Relaxed structures: Cu7In3 with Pd on 6 of 28 Cu sites

The cell and atoms relaxed within their starting symmetry. The learned potential PET-MAD chose the sites of any additives.

The crystal (Cu22In12Pd6), relaxed in r2SCAN:
{"group": "P-1", "cell": {"a": 6.861, "b": 9.114, "c": 10.068, "alpha": 72.51, "beta": 82.28, "gamma": 89.03}, "sites": [["Cu", "1a", 0, 0, 0], ["Cu", "1b", 0, 0, 0.5], ["Cu", "2i", 0.0252, 0.9811, 0.2514], ["Cu", "2i", 0.0693, 0.768, 0.9125], ["Cu", "2i", 0.1271, 0.2337, 0.2934], ["Cu", "2i", 0.1633, 0.577, 0.7738], ["Cu", "2i", 0.2296, 0.4508, 0.5647], ["Cu", "2i", 0.2472, 0.858, 0.6604], ["Cu", "2i", 0.2648, 0.1459, 0.5754], ["Cu", "2i", 0.3285, 0.9968, 0.8352], ["Cu", "2i", 0.4256, 0.7025, 0.8662], ["Cu", "2i", 0.4778, 0.4165, 0.871], ["In", "2i", 0.0803, 0.7183, 0.4804], ["In", "2i", 0.1529, 0.2648, 0.8181], ["In", "2i", 0.2043, 0.4624, 0.0583], ["In", "2i", 0.3105, 0.8317, 0.1035], ["In", "2i", 0.382, 0.0087, 0.3611], ["In", "2i", 0.4759, 0.3698, 0.3764], ["Pd", "2i", 0.1418, 0.5385, 0.3011], ["Pd", "2i", 0.3156, 0.1447, 0.0636], ["Pd", "2i", 0.4646, 0.7071, 0.3446]]}
